Relaxed structures from a DFT study of S on N's site at the threading mixed (a+c) dislocation in GaN (P63mc)

They can include metastable forms and reference structures, such as a clean host or a free molecule. Learned potentials proposed many of the starting structures, and made any amorphous part.

The defect in the dipole's cell (Ga336N335S, charge +1), relaxed in r2SCAN:
672
Lattice="19.2073 -19.3712 2.4399 18.9034 19.3712 -3.2153 0 0 10.3674" pbc="T T T"
N 16.948 11.998 -1.867
N 21.709 9.215 -1.781
N 20.164 12.008 -1.757
N 23.341 12.018 -1.791
N 15.474 14.847 -1.815
N 18.722 14.778 -1.659
Ga 13.664 10.17 -1.551
N 21.92 14.768 -1.635
Ga 28.051 7.446 -1.504
Ga 26.472 10.168 -1.364
N 20.628 17.54 -1.434
N 17.451 17.578 -1.447
Ga 16.869 10.125 -1.271
Ga 15.327 12.955 -1.32
Ga 24.926 7.418 -1.187
Ga 20.079 10.152 -1.206
Ga 23.329 10.176 -1.233
Ga 24.952 12.929 -1.182
Ga 26.625 4.711 -1.122
Ga 18.532 7.343 -1.131
Ga 21.757 7.347 -1.142
Ga 18.557 12.915 -1.127
Ga 21.773 12.922 -1.083
Ga 17.144 15.71 -1.005
Ga 20.328 4.59 -0.908
Ga 23.517 4.625 -0.932
Ga 20.355 15.682 -0.941
Ga 28.592 2.087 -0.791
Ga 25.465 1.899 -0.691
Ga 19.081 18.459 -0.717
Ga 35.334 0.983 -0.632
Ga 32.202 1.269 -0.619
Ga 19.14 1.806 -0.622
Ga 22.303 1.85 -0.629
Ga 30.314 -0.507 -0.486
N 32.566 4.786 -0.375
Ga 21.061 -0.939 -0.292
Ga 24.223 -0.899 -0.317
Ga 27.365 -0.815 -0.331
N 7.081 4.642 -0.279
Ga 12.851 0.536 -0.125
Ga 34.17 3.79 -0.118
N 10.356 4.575 -0.109
N 8.862 7.396 -0.061
Ga 26.215 -3.636 0.027
Ga 9.884 0.844 0.032
Ga 3.568 0.925 0.049
Ga 6.733 0.917 0.039
N 31.309 -4.389 0.118
N 10.52 10.209 0.099
Ga 29.489 -3.552 0.246
N 12.118 7.324 0.222
Ga 16.794 -3.806 0.318
Ga 5.444 3.698 0.263
Ga 8.654 3.666 0.333
N 29.555 4.797 0.269
Ga 28.02 -6.378 0.361
N 13.722 4.405 0.407
N 27.982 7.47 0.436
N 13.713 10.184 0.421
Ga 7.209 6.47 0.455
Ga 11.927 3.573 0.561
Ga 10.425 6.413 0.642
N 15.325 7.284 0.593
N 26.419 10.187 0.58
N 15.366 12.974 0.648
Ga 31.267 -6.284 0.725
N 12.204 -4.771 0.726
Ga 31.192 4.076 0.714
N 16.902 10.128 0.694
N 23.312 10.186 0.719
Ga 15.401 -6.59 0.834
N 26.595 4.689 0.82
N 18.564 7.334 0.835
N 21.759 7.341 0.818
N 24.892 7.42 0.759
N 20.081 10.155 0.753
N 18.562 12.925 0.832
N 24.904 12.952 0.766
N 10.645 -7.436 0.885
N 17.124 4.503 0.928
Ga 29.613 6.602 0.885
Ga 12.071 9.206 0.867
N 21.748 12.926 0.874
N 33.481 -1.651 0.994
N 23.525 4.611 1.018
Ga 13.666 6.286 1.02
N 17.125 15.735 0.955
N 20.322 15.707 1.016
Ga 13.85 -9.27 1.073
N 20.359 4.571 1.051
Ga 21.713 9.228 1.125
Ga 28.036 9.273 1.06
Ga 13.682 12.062 1.07
N 7.554 -7.385 1.238
Ga 13.849 -4.064 1.186
Ga 33.119 -3.53 1.239
N 28.646 2.007 1.159
Ga 15.256 9.175 1.187
N 19.041 18.497 1.237
Ga 12.281 -6.583 1.335
N 9.227 -4.664 1.266
N 35.355 1.034 1.326
N 32.234 1.345 1.32
N 19.169 1.77 1.336
N 22.334 1.824 1.329
N 25.499 1.865 1.267
Ga 26.512 6.529 1.32
Ga 24.896 9.255 1.335
Ga 16.917 11.992 1.349
N 30.294 -0.529 1.438
N 16.012 1.635 1.352
Ga 28.2 3.835 1.409
Ga 16.94 6.395 1.407
Ga 18.489 9.205 1.394
Ga 23.35 12.007 1.43
Ga 15.439 14.808 1.396
Ga 10.704 -9.238 1.501
N 6.162 -4.599 1.495
Ga 20.183 6.436 1.54
Ga 23.376 6.465 1.51
Ga 20.143 11.991 1.458
N 11.202 -1.984 1.562
N 24.248 -0.932 1.637
N 27.38 -0.859 1.618
Ga 15.592 3.506 1.581
Ga 18.694 14.763 1.556
Ga 21.901 14.759 1.594
N 8.059 -1.845 1.682
N 14.765 -1.368 1.704
N 17.905 -1.066 1.723
N 21.085 -0.974 1.664
Ga 35.139 -0.848 1.737
Ga 18.798 3.636 1.74
Ga 25.146 3.72 1.682
Ga 9.173 -6.5 1.78
Ga 10.835 -3.822 1.848
N 4.895 -1.828 1.757
N 12.834 0.568 1.804
Ga 21.997 3.682 1.77
N 34.143 3.87 1.815
Ga 17.426 17.546 1.777
Ga 20.6 17.522 1.793
N 23.037 -3.718 1.948
Ga 32.113 -0.577 1.881
N 19.877 -3.757 2.022
N 26.246 -3.677 1.989
N 3.594 0.946 2.004
N 6.758 0.942 1.993
N 9.899 0.885 1.983
Ga 23.975 0.94 2.049
Ga 27.162 1.026 1.99
Ga 30.358 1.472 2.026
N 23.07 -14.724 2.123
Ga 7.773 -3.7 2.132
Ga 17.668 0.818 2.103
Ga 20.807 0.897 2.079
Ga 33.848 2.018 2.125
N 19.9 -14.719 2.19
N 21.625 -6.491 2.191
N 24.819 -6.461 2.174
N 29.517 -3.562 2.194
Ga 14.655 0.573 2.249
N 5.471 3.721 2.221
N 21.631 -11.98 2.271
N 24.829 -11.968 2.253
N 23.271 -9.226 2.262
N 26.487 -9.197 2.321
N 28.057 -6.398 2.326
N 16.773 -3.888 2.254
Ga 4.631 -3.682 2.252
N 8.687 3.7 2.295
N 16.782 -14.653 2.384
N 18.476 -11.967 2.432
N 20.095 -9.248 2.36
N 18.476 -6.542 2.373
Ga 19.557 -1.893 2.44
Ga 22.721 -1.848 2.386
Ga 25.887 -1.796 2.383
Ga 29.055 -1.668 2.361
Ga 12.88 -1.402 2.406
Ga 9.709 -1 2.384
Ga 6.522 -0.926 2.449
N 7.233 6.488 2.415
Ga 19.606 -18.444 2.522
Ga 16.392 -2.042 2.533
Ga 3.346 -0.917 2.486
N 11.963 3.598 2.52
N 31.069 3.758 2.529
N 16.939 -9.257 2.62
N 10.462 6.43 2.608
Ga 21.476 -15.68 2.723
N 31.336 -6.288 2.703
Ga 21.495 -4.628 2.692
Ga 24.673 -4.587 2.67
Ga 11.566 1.699 2.716
Ga 8.386 1.82 2.725
Ga 2.044 1.851 2.731
Ga 5.213 1.854 2.71
Ga 18.337 -15.671 2.837
N 15.335 -11.935 2.753
Ga 23.239 -7.373 2.846
N 15.342 -6.562 2.772
Ga 27.93 -4.497 2.799
N 29.55 6.536 2.824
N 12.105 9.198 2.838
Ga 20.064 -12.917 2.942
Ga 23.224 -12.906 2.853
Ga 21.698 -10.154 2.939
Ga 24.874 -10.126 2.913
Ga 26.442 -7.327 2.902
Ga 18.391 -4.689 2.859
Ga 7.1 4.615 2.942
Ga 32.675 4.685 2.872
Ga 28.081 -10.113 3.037
N 13.79 -9.239 3.012
Ga 20.091 -7.413 2.952
N 13.731 -3.78 3.004
N 13.728 6.295 2.998
N 28.001 9.237 3
N 13.707 12.071 3.044
Ga 18.555 -10.163 3.119
Ga 29.674 -7.271 3.14
Ga 10.358 4.532 3.103
Ga 16.941 -12.883 3.179
N 12.204 -11.894 3.203
Ga 16.971 -7.442 3.236
N 33.109 -3.526 3.194
Ga 8.847 7.381 3.155
N 15.274 9.169 3.158
N 12.218 -6.526 3.274
Ga 15.321 -4.724 3.329
N 28.102 3.742 3.347
N 26.453 6.487 3.264
N 24.908 9.238 3.289
Ga 10.478 10.198 3.311
N 16.937 12.004 3.318
Ga 15.418 -10.143 3.449
N 10.644 -9.205 3.441
Ga 31.349 -4.417 3.351
N 16.97 6.377 3.373
Ga 12.071 7.3 3.431
N 18.459 9.201 3.365
S 21.702 9.211 3.395
N 20.133 12.035 3.426
N 23.368 12.05 3.388
N 15.471 14.852 3.368
N 15.528 3.516 3.52
Ga 29.707 4.74 3.514
N 20.15 6.369 3.509
N 23.37 6.394 3.472
N 18.714 14.802 3.519
N 21.918 14.771 3.548
Ga 13.834 -12.802 3.597
N 25.09 3.656 3.629
Ga 13.745 4.412 3.64
Ga 13.65 10.171 3.632
Ga 13.845 -7.445 3.671
N 9.111 -6.46 3.723
N 35.104 -0.808 3.689
N 18.741 3.587 3.699
N 21.946 3.639 3.727
Ga 28.056 7.442 3.68
N 20.628 17.544 3.75
N 17.448 17.587 3.736
N 10.739 -3.738 3.783
N 32.082 -0.561 3.816
Ga 15.279 7.286 3.803
Ga 26.52 10.169 3.811
Ga 12.275 -10.107 3.871
N 27.094 0.966 3.95
Ga 16.82 10.127 3.906
Ga 15.317 12.961 3.864
Ga 12.355 -4.726 3.972
N 20.751 0.847 4.033
N 23.91 0.886 4.005
N 30.291 1.359 3.965
Ga 18.53 7.342 4.049
Ga 24.927 7.418 3.99
Ga 24.98 12.967 3.999
Ga 10.717 -7.414 4.128
N 7.706 -3.655 4.077
N 17.614 0.769 4.052
N 33.84 2.098 4.073
Ga 17.067 4.544 4.14
Ga 26.629 4.709 4.061
Ga 19.855 10.278 4.133
Ga 23.547 10.301 4.099
Ga 21.772 12.925 4.098
Ga 18.53 12.958 4.053
N 4.578 -3.651 4.204
Ga 33.463 -1.72 4.215
N 14.616 0.543 4.182
Ga 21.765 7.1 4.208
Ga 17.136 15.723 4.18
Ga 20.355 15.688 4.244
N 22.669 -1.899 4.341
N 25.838 -1.852 4.338
N 28.98 -1.76 4.315
N 12.825 -1.329 4.341
N 9.649 -0.95 4.343
Ga 20.304 4.542 4.275
Ga 23.537 4.587 4.252
N 19.505 -1.948 4.395
N 3.296 -0.88 4.44
N 6.463 -0.882 4.405
Ga 28.593 2.086 4.393
N 19.63 -18.417 4.477
Ga 7.589 -7.378 4.477
Ga 9.26 -4.686 4.509
N 16.387 -2.124 4.483
Ga 25.47 1.891 4.495
Ga 19.08 18.462 4.467
N 21.445 -4.668 4.643
N 24.645 -4.622 4.63
Ga 35.335 0.983 4.551
Ga 32.203 1.269 4.565
Ga 15.986 1.701 4.576
Ga 19.132 1.791 4.564
Ga 22.302 1.84 4.557
N 21.495 -15.659 4.676
Ga 6.159 -4.608 4.725
Ga 30.315 -0.508 4.697
N 11.503 1.783 4.674
N 1.997 1.89 4.684
N 5.169 1.892 4.665
N 8.347 1.866 4.682
N 18.343 -15.64 4.785
N 23.234 -12.891 4.807
N 23.221 -7.389 4.8
N 18.314 -4.746 4.803
N 27.922 -4.546 4.77
Ga 11.15 -2.071 4.796
N 32.565 4.785 4.808
N 20.057 -12.901 4.891
N 21.685 -10.152 4.89
N 24.881 -10.123 4.87
N 20.047 -7.432 4.899
N 26.448 -7.343 4.866
Ga 8.029 -1.876 4.908
Ga 14.734 -1.29 4.941
Ga 17.882 -1.013 4.946
Ga 21.06 -0.943 4.892
Ga 24.223 -0.902 4.867
Ga 27.366 -0.817 4.853
N 7.081 4.641 4.904
N 28.105 -10.113 5.003
Ga 4.867 -1.846 4.986
N 16.912 -12.86 5.119
N 18.52 -10.162 5.064
N 29.712 -7.287 5.113
Ga 12.85 0.535 5.058
Ga 34.17 3.79 5.066
N 10.356 4.575 5.074
N 8.861 7.397 5.122
Ga 18.092 -17.502 5.24
N 16.902 -7.473 5.178
Ga 23.012 -3.686 5.175
Ga 26.215 -3.637 5.211
Ga 9.884 0.843 5.215
Ga 3.567 0.925 5.233
Ga 6.733 0.916 5.222
N 15.202 -4.816 5.266
N 31.308 -4.388 5.301
Ga 19.864 -3.72 5.255
N 10.519 10.209 5.283
Ga 19.954 -14.754 5.425
Ga 23.106 -14.75 5.352
N 15.362 -10.161 5.389
Ga 21.625 -6.466 5.423
Ga 24.801 -6.434 5.4
Ga 29.488 -3.551 5.43
Ga 5.444 3.698 5.447
N 12.117 7.324 5.405
N 13.766 -12.844 5.537
Ga 21.662 -11.991 5.504
Ga 24.838 -11.977 5.479
Ga 23.276 -9.217 5.493
Ga 26.471 -9.191 5.544
Ga 28.019 -6.377 5.545
Ga 16.794 -3.807 5.502
Ga 8.654 3.665 5.516
N 29.555 4.797 5.453
Ga 16.859 -14.705 5.625
Ga 20.122 -9.24 5.598
N 13.769 -7.48 5.611
Ga 18.498 -6.515 5.615
N 13.72 4.405 5.59
Ga 7.209 6.47 5.639
N 27.984 7.471 5.62
N 13.712 10.184 5.605
Ga 18.529 -11.986 5.672
Ga 11.927 3.573 5.745
N 12.215 -10.139 5.809
Ga 10.424 6.413 5.826
N 15.323 7.285 5.777
N 26.418 10.186 5.756
N 15.366 12.974 5.832
Ga 16.989 -9.268 5.862
Ga 31.264 -6.283 5.909
N 12.206 -4.77 5.909
Ga 31.193 4.076 5.9
N 24.894 7.416 5.932
N 16.9 10.128 5.873
N 24.906 12.957 5.946
Ga 15.404 -11.973 5.995
Ga 15.402 -6.59 6.018
N 26.595 4.687 6.003
N 18.559 7.329 6.008
N 20.08 10.154 6.039
N 23.31 10.185 5.999
N 18.56 12.931 6.012
N 21.75 12.933 6.047
N 10.651 -7.436 6.068
N 17.123 4.501 6.111
Ga 29.614 6.602 6.07
N 21.76 7.339 6.107
Ga 12.071 9.206 6.052
N 17.124 15.737 6.141
N 33.48 -1.649 6.178
N 20.354 4.563 6.232
N 23.528 4.604 6.201
Ga 13.664 6.285 6.204
Ga 28.036 9.274 6.25
N 20.321 15.709 6.201
Ga 13.854 -9.27 6.256
N 28.646 2.006 6.343
Ga 13.682 12.062 6.255
Ga 12.279 -11.935 6.445
N 7.564 -7.38 6.423
N 9.23 -4.66 6.45
Ga 13.851 -4.062 6.37
Ga 33.115 -3.527 6.423
Ga 15.255 9.175 6.377
N 19.041 18.498 6.421
Ga 12.286 -6.581 6.518
N 35.353 1.038 6.51
N 32.233 1.347 6.504
N 16.012 1.633 6.536
N 19.167 1.767 6.522
N 22.334 1.822 6.513
N 25.5 1.863 6.453
Ga 26.515 6.527 6.502
Ga 24.916 9.237 6.547
Ga 16.918 11.991 6.534
N 30.294 -0.529 6.622
Ga 28.2 3.834 6.593
Ga 16.936 6.392 6.589
Ga 18.467 9.187 6.607
Ga 21.713 9.226 6.619
Ga 23.349 12.032 6.641
Ga 15.439 14.808 6.58
Ga 10.719 -9.238 6.684
N 6.169 -4.576 6.674
N 11.203 -1.982 6.746
Ga 20.157 6.421 6.749
Ga 23.403 6.451 6.725
Ga 20.146 12.018 6.667
Ga 18.692 14.764 6.747
N 21.085 -0.976 6.849
N 24.248 -0.933 6.821
N 27.38 -0.86 6.803
Ga 15.593 3.504 6.767
Ga 21.901 14.764 6.777
N 4.894 -1.824 6.941
N 8.062 -1.838 6.865
N 14.764 -1.37 6.887
N 17.904 -1.068 6.907
Ga 35.136 -0.843 6.922
Ga 18.798 3.632 6.931
Ga 25.148 3.717 6.872
Ga 9.184 -6.495 6.964
Ga 10.839 -3.82 7.032
N 12.834 0.569 6.988
Ga 21.997 3.68 6.956
N 34.142 3.872 6.999
Ga 17.425 17.547 6.962
Ga 20.6 17.524 6.978
N 23.037 -3.718 7.131
Ga 32.112 -0.575 7.065
N 18.044 -17.453 7.193
N 19.877 -3.758 7.206
N 26.246 -3.677 7.173
N 3.593 0.948 7.188
N 6.758 0.944 7.176
N 9.9 0.887 7.167
Ga 23.974 0.938 7.233
Ga 27.162 1.025 7.175
Ga 30.356 1.471 7.21
N 23.07 -14.724 7.307
Ga 7.78 -3.69 7.317
Ga 17.666 0.816 7.289
Ga 20.806 0.895 7.264
Ga 33.846 2.02 7.309
N 19.9 -14.719 7.374
N 24.829 -11.969 7.437
N 23.271 -9.226 7.446
N 21.625 -6.491 7.375
N 24.818 -6.461 7.358
N 16.773 -3.888 7.438
Ga 4.63 -3.677 7.436
N 29.517 -3.562 7.378
Ga 14.655 0.572 7.433
N 5.47 3.722 7.404
N 21.631 -11.98 7.454
N 20.095 -9.248 7.544
N 26.487 -9.197 7.505
N 28.057 -6.398 7.509
Ga 29.055 -1.668 7.545
N 8.687 3.701 7.479
N 16.782 -14.653 7.568
N 18.475 -11.968 7.616
N 18.475 -6.542 7.557
Ga 19.557 -1.894 7.625
Ga 22.721 -1.849 7.571
Ga 25.887 -1.797 7.567
Ga 12.88 -1.401 7.59
Ga 9.711 -0.997 7.569
Ga 6.522 -0.923 7.633
N 7.233 6.489 7.599
Ga 19.606 -18.445 7.705
Ga 16.391 -2.043 7.717
Ga 3.345 -0.914 7.67
N 11.964 3.598 7.704
N 31.067 3.761 7.715
N 16.939 -9.257 7.804
N 10.463 6.431 7.792
Ga 21.476 -15.681 7.907
N 15.335 -11.935 7.937
N 31.336 -6.288 7.887
Ga 21.495 -4.628 7.876
Ga 24.673 -4.587 7.854
Ga 11.566 1.7 7.9
Ga 8.386 1.821 7.909
Ga 2.044 1.853 7.915
Ga 5.213 1.855 7.894
Ga 18.337 -15.672 8.02
Ga 23.224 -12.907 8.037
Ga 23.239 -7.373 8.03
N 15.342 -6.563 7.956
Ga 18.391 -4.689 8.043
Ga 27.93 -4.497 7.983
N 29.547 6.538 8.008
N 12.112 9.199 8.024
Ga 20.064 -12.917 8.126
Ga 21.698 -10.154 8.123
Ga 24.874 -10.126 8.097
Ga 20.091 -7.413 8.136
Ga 26.442 -7.327 8.086
Ga 7.1 4.616 8.126
Ga 32.674 4.687 8.057
Ga 28.081 -10.113 8.222
N 13.789 -9.239 8.196
N 13.731 -3.78 8.188
N 13.731 6.297 8.182
N 27.977 9.243 8.189
N 13.712 12.07 8.229
Ga 18.555 -10.163 8.303
Ga 29.674 -7.271 8.324
Ga 10.359 4.533 8.287
Ga 8.848 7.381 8.339
N 15.296 9.172 8.347
Ga 16.941 -12.883 8.362
N 12.204 -11.894 8.386
Ga 16.971 -7.442 8.42
N 33.109 -3.526 8.378
N 26.451 6.487 8.446
N 12.217 -6.526 8.457
Ga 15.32 -4.725 8.514
Ga 31.35 -4.417 8.536
N 28.098 3.743 8.531
N 24.873 9.225 8.479
Ga 10.483 10.197 8.495
Ga 15.417 -10.143 8.633
N 10.643 -9.204 8.625
N 16.972 6.377 8.556
Ga 12.073 7.3 8.615
N 18.499 9.187 8.553
N 15.533 3.516 8.705
Ga 29.703 4.743 8.698
N 20.159 6.41 8.692
N 23.357 6.433 8.66
Ga 13.833 -12.802 8.781
N 25.076 3.672 8.817
Ga 13.75 4.414 8.825
Ga 13.844 -7.445 8.855
N 9.11 -6.46 8.907
N 35.104 -0.807 8.873
N 18.76 3.61 8.888
N 21.946 3.649 8.909
N 10.739 -3.738 8.967
N 32.081 -0.561 9
Ga 15.284 7.288 8.987
Ga 12.274 -10.108 9.056
N 27.091 0.97 9.134
N 30.29 1.359 9.149
Ga 12.355 -4.726 9.156
N 17.62 0.778 9.237
N 20.754 0.852 9.217
N 23.909 0.89 9.188
Ga 10.717 -7.414 9.313
N 7.707 -3.654 9.262
N 33.839 2.099 9.257
Ga 17.074 4.547 9.324
N 4.58 -3.649 9.388
Ga 33.462 -1.72 9.399
N 14.617 0.544 9.366
N 22.669 -1.897 9.525
N 25.837 -1.851 9.522
N 28.979 -1.758 9.499
N 12.826 -1.328 9.525
N 9.65 -0.949 9.528
N 19.506 -1.946 9.579
N 3.296 -0.879 9.624
N 6.464 -0.882 9.589
N 19.629 -18.415 9.661
Ga 7.588 -7.38 9.663
Ga 9.261 -4.686 9.694
N 16.389 -2.12 9.667
N 21.446 -4.667 9.827
N 24.646 -4.621 9.813
Ga 15.988 1.703 9.759
N 5.169 1.892 9.849
N 21.494 -15.657 9.86
Ga 6.16 -4.607 9.916
N 11.504 1.783 9.858
N 1.997 1.891 9.868
N 8.347 1.867 9.865
N 18.343 -15.638 9.969
N 23.234 -12.89 9.991
N 23.221 -7.388 9.984
N 26.448 -7.343 10.05
N 18.315 -4.745 9.987
N 27.922 -4.546 9.954
Ga 11.151 -2.07 9.98
N 20.057 -12.9 10.075
N 21.684 -10.151 10.074
N 24.882 -10.122 10.054
N 20.047 -7.431 10.083
Ga 8.03 -1.875 10.093
Ga 14.736 -1.289 10.125
Ga 17.885 -1.008 10.129
N 18.519 -10.162 10.247
N 28.108 -10.113 10.187
Ga 4.867 -1.844 10.17
N 16.911 -12.859 10.303
N 29.714 -7.288 10.297
Ga 18.092 -17.5 10.424
N 16.902 -7.472 10.362
Ga 19.864 -3.719 10.439
Ga 23.013 -3.685 10.359
Ga 23.106 -14.749 10.536
N 15.202 -4.816 10.45
Ga 19.954 -14.753 10.609
N 15.36 -10.16 10.573
Ga 21.625 -6.466 10.607
Ga 24.801 -6.434 10.584
N 13.764 -12.842 10.72
Ga 21.662 -11.99 10.688
Ga 24.838 -11.977 10.663
Ga 23.276 -9.216 10.676
Ga 26.472 -9.191 10.727
Ga 16.858 -14.704 10.809
Ga 20.122 -9.24 10.781
N 13.767 -7.48 10.795
Ga 18.498 -6.514 10.798
Ga 18.528 -11.986 10.856
N 12.207 -10.137 10.994
Ga 16.988 -9.268 11.046
Ga 15.404 -11.972 11.179
Ga 12.277 -11.933 11.63
N 18.044 -17.453 12.377
